Relaxed point defects in AlW3O8 (P-1)

Each is one defect in a periodic cell, named by the atoms that it adds and removes. Nearby atoms may have rearranged, and its site needn't be the most stable one. Unless it was free, the lattice is the bulk crystal's, which may come from another functional.

One Al vacancy (Al7O64W24, net moment 3 μB), relaxed in r2SCAN+U:
95
Lattice="-0.1702 5.4106 9.1598 0.1315 -0.2245 18.4372 9.8485 5.2341 0.0796" pbc="T T T"
W 8.67 4.571 2.397
O 6.891 4.644 3.32
O 4.42 3.356 3.458
O 9.29 5.843 3.548
O 2.024 2.109 3.683
W 6.139 3.289 4.614
W 8.614 7.235 4.714
O 2.853 3.299 5.705
O 0.43 1.944 5.85
O 5.249 4.612 5.919
O 7.826 5.825 5.951
Al 3.616 4.472 6.921
W 6.165 6.006 6.962
O 7.003 4.463 7.935
O 1.989 4.59 7.89
O 4.413 5.94 7.974
O 4.406 3.272 8.075
O 9.433 5.788 8.054
O 9.257 8.642 8.07
O 2.024 1.86 8.216
O 6.86 7.233 8.224
W 1.003 3.393 9.209
W 3.714 7.326 9.174
W 6.061 3.257 9.309
W 8.699 7.139 9.293
O 2.855 3.283 10.269
O 0.307 4.597 10.312
O 7.71 8.697 10.26
O 0.507 1.857 10.394
O 2.951 5.982 10.433
O 5.338 7.287 10.42
O 5.291 4.599 10.522
O 7.738 5.937 10.542
W 3.459 4.629 11.512
Al 1.35 0.675 11.574
Al 6.152 6.052 11.562
O 4.456 3.275 12.622
O 2.039 4.556 12.604
O 6.931 4.559 12.588
O 9.578 5.795 12.643
O 4.494 5.947 12.562
O 9.356 8.575 12.657
O 2.087 1.858 12.812
O 6.903 7.248 12.804
W 1.123 3.245 13.839
W 6.147 3.171 13.832
W 8.706 7.101 13.885
W 3.651 7.282 13.865
O 2.927 3.134 14.921
O 7.75 8.548 14.876
O 0.518 1.771 15.045
O 5.346 7.203 15.021
O 5.306 4.507 15.125
O 0.268 4.644 15.071
O 2.864 5.856 15.111
O 7.922 5.697 15.163
Al 3.669 4.368 16.121
W 1.188 6.013 16.119
Al 8.442 9.745 16.121
W 6.249 5.89 16.174
O 7.099 4.352 17.149
O 2.063 4.506 17.103
O 4.482 5.826 17.199
O 4.507 3.182 17.253
O 9.462 5.715 17.302
O 9.306 8.547 17.252
O 2.094 1.729 17.449
O 6.915 7.108 17.437
W 1.065 3.301 18.429
W 3.739 7.167 18.418
W 6.159 3.163 18.519
W 8.821 7.056 18.485
O 7.77 8.478 19.42
O 2.958 3.19 19.471
O 0.457 1.819 19.584
O 0.379 4.648 19.643
O 5.413 7.147 19.637
O 5.4 4.513 19.701
O 7.879 5.81 19.782
O 2.795 5.957 19.768
W 3.641 4.425 20.739
W 8.453 9.807 20.749
Al 6.257 5.931 20.775
O 1.979 4.595 21.765
O 4.586 5.816 21.773
O 9.419 8.446 21.943
O 6.968 7.144 22.03
W 1.206 3.129 22.981
W 3.73 7.177 23.02
O 7.777 8.438 24.123
O 5.388 7.085 24.23
O 0.372 4.492 24.296
O 2.937 5.749 24.337
W 1.3 5.904 25.338
Al 8.52 9.62 25.331
